Relaxed structures: P-3m1 CaMg2N2(0001) on P63/mmc MoTe2(0001)

1 cell of CaMg2N2(0001) on 1 of MoTe2(0001), with [1-210] along [11-20]; the film is strained by +0.6% and +0.6% in the plane and −0.3% along its normal. The learned potential PET-MAD placed the film on the substrate, for up to three pairs of terminations. DFT then relaxed up to 6 Å on each side of the interface, with the rest of the substrate held and the rest of the film rigid, and the same atoms of each slab alone.

The interface (3 Ca, 6 Mg, 4 Mo, 6 N and 8 Te atoms), relaxed in r2SCAN+rVV10:
27
Lattice="3.5458 0 0 -1.7729 3.0708 0 0 0 57.6" pbc="T T F"
Te 1.768 1.024 6.661
Mo -0.007 2.048 8.45
Te 1.767 1.024 10.244
Te 0 2.047 13.722
Mo 1.773 1.024 15.517
Te 0 2.047 17.313
Te 1.773 1.024 20.842
Mo 0 2.047 22.637
Te 1.773 1.024 24.432
Te -0.014 2.031 27.924
Mo 1.759 1.007 29.722
Te -0.014 2.031 31.503
Mg -0.038 2.007 34.54
N 1.735 3.031 35.179
Ca 1.734 0.983 36.726
N -0.04 2.005 38.354
Mg 1.734 3.029 38.9
Mg -0.04 2.005 40.594
N 1.733 3.028 41.151
Ca 1.733 0.981 42.762
N -0.04 2.005 44.374
Mg 1.733 3.028 44.93
Mg -0.039 2.005 46.611
N 1.734 3.029 47.154
Ca 1.733 0.989 48.773
N -0.04 2.006 50.371
Mg 1.732 3.029 50.957

The strained slab of P-3m1 CaMg2N2(0001) alone (3 Ca, 6 Mg and 6 N atoms), relaxed in r2SCAN+rVV10:
15
Lattice="3.5458 0 0 -1.7729 3.0708 0 0 0 30.24" pbc="T T F"
Mg -0.047 1.999 6.92
N 1.726 3.023 7.517
Ca 1.726 0.975 9.1
N -0.047 1.999 10.708
Mg 1.726 3.022 11.266
Mg -0.047 1.999 12.952
N 1.726 3.022 13.509
Ca 1.726 0.975 15.12
N -0.047 1.999 16.732
Mg 1.726 3.022 17.288
Mg -0.047 1.999 18.969
N 1.726 3.023 19.512
Ca 1.725 0.983 21.131
N -0.048 2 22.729
Mg 1.724 3.023 23.315
